Relaxed crystal structures

ThOSe (P4/nmm), relaxed in HSE06:
{"group": "P4/nmm", "origin": 2, "cell": {"a": 4.018, "c": 7.05}, "sites": [["Th", "2c", 0.25, 0.25, 0.1876], ["O", "2a", 0.75, 0.25, 0], ["Se", "2c", 0.25, 0.25, 0.6366]]}

KMgSb (P4/nmm), relaxed in HSE06:
{"group": "P4/nmm", "origin": 2, "cell": {"a": 4.824, "c": 8.245}, "sites": [["K", "2c", 0.25, 0.25, 0.6483], ["Mg", "2a", 0.75, 0.25, 0], ["Sb", "2c", 0.25, 0.25, 0.1988]]}

NaMgSb (P4/nmm), relaxed in HSE06:
{"group": "P4/nmm", "origin": 2, "cell": {"a": 4.649, "c": 7.639}, "sites": [["Na", "2c", 0.25, 0.25, 0.6413], ["Mg", "2a", 0.75, 0.25, 0], ["Sb", "2c", 0.25, 0.25, 0.2239]]}

NaMgAs (P4/nmm), relaxed in HSE06:
{"group": "P4/nmm", "origin": 2, "cell": {"a": 4.4, "c": 7.119}, "sites": [["Na", "2c", 0.25, 0.25, 0.6329], ["Mg", "2a", 0.75, 0.25, 0], ["As", "2c", 0.25, 0.25, 0.2161]]}

LiTlSe (P4/nmm), relaxed in HSE06:
{"group": "P4/nmm", "origin": 2, "cell": {"a": 4.146, "c": 8.747}, "sites": [["Tl", "2c", 0.25, 0.25, 0.6664], ["Li", "2a", 0.75, 0.25, 0], ["Se", "2c", 0.25, 0.25, 0.1741]]}

NaBeAs (P4/nmm), relaxed in HSE06:
{"group": "P4/nmm", "origin": 2, "cell": {"a": 3.887, "c": 6.844}, "sites": [["Na", "2c", 0.25, 0.25, 0.6492], ["Be", "2a", 0.75, 0.25, 0], ["As", "2c", 0.25, 0.25, 0.1926]]}

KBeSb (P4/nmm), relaxed in HSE06:
{"group": "P4/nmm", "origin": 2, "cell": {"a": 4.357, "c": 8.126}, "sites": [["K", "2c", 0.25, 0.25, 0.659], ["Be", "2a", 0.75, 0.25, 0], ["Sb", "2c", 0.25, 0.25, 0.1709]]}

KBeAs (P4/nmm), relaxed in HSE06:
{"group": "P4/nmm", "origin": 2, "cell": {"a": 4.031, "c": 7.952}, "sites": [["K", "2c", 0.25, 0.25, 0.6642], ["Be", "2a", 0.75, 0.25, 0], ["As", "2c", 0.25, 0.25, 0.1591]]}
